Relaxed point defects in CaNi4Y (F-43m)

Each is one defect in a periodic cell, named by the atoms that it adds and removes. Nearby atoms may have rearranged, and its site needn't be the most stable one. Unless it was free, the lattice is the bulk crystal's, which may come from another functional.

One interstitial H atom (Ca8HNi32Y8), relaxed in r2SCAN with the lattice free:
49
Lattice="7.1266 0 -7.1266 -7.1266 -7.1266 0 0 7.1266 -7.1266" pbc="T T T"
Y 1.791 1.77 -12.454
Y 5.355 5.333 -12.477
Ni 0.901 -0.905 -11.588
Ni -0.883 0.879 -11.588
Ni 4.466 2.66 -11.588
Ni 2.682 4.444 -11.588
Ca 0.007 3.554 -10.698
Ca 3.57 7.118 -10.692
Ni -0.883 -0.905 -9.804
Ni 0.902 0.88 -9.803
Ni 2.681 2.66 -9.803
Ni 4.466 4.444 -9.804
Y 1.791 -1.771 -8.913
Y -1.749 1.77 -8.913
Y 5.332 1.77 -8.913
Y 1.791 5.31 -8.913
Ni 0.845 -4.41 -7.967
Ni -0.889 -2.676 -8.02
Ni -2.654 -0.911 -8.02
Ni 4.466 -0.905 -8.023
Ni -4.389 0.823 -7.967
Ni 2.681 0.88 -8.024
Ni 0.902 2.66 -8.024
Ni -0.883 4.444 -8.023
Ca -3.55 -3.572 -7.129
Ca 0.007 -0.015 -7.129
Ca -3.556 3.549 -7.135
Ca 0.013 7.118 -7.135
Ni -0.889 -4.464 -6.233
Ni 0.898 -2.676 -6.233
Ni -4.442 -0.911 -6.233
Ni 2.682 -0.905 -6.239
Ni -2.654 0.877 -6.233
Ni 4.466 0.879 -6.239
Ni -0.883 2.66 -6.239
Ni 0.901 4.444 -6.239
Y -1.772 -1.793 -5.35
Y 1.791 1.77 -5.373
Ni -2.654 -4.464 -4.468
Ni -4.442 -2.676 -4.468
Ni 0.898 -0.911 -4.468
Ni -0.889 0.877 -4.468
Ca -3.55 -0.015 -3.571
Ca 0.013 3.549 -3.565
Ni -4.389 -4.41 -2.733
Ni -2.654 -2.676 -2.68
Ni -0.889 -0.911 -2.68
Ni 0.845 0.823 -2.733
H -5.335 -5.357 -1.787
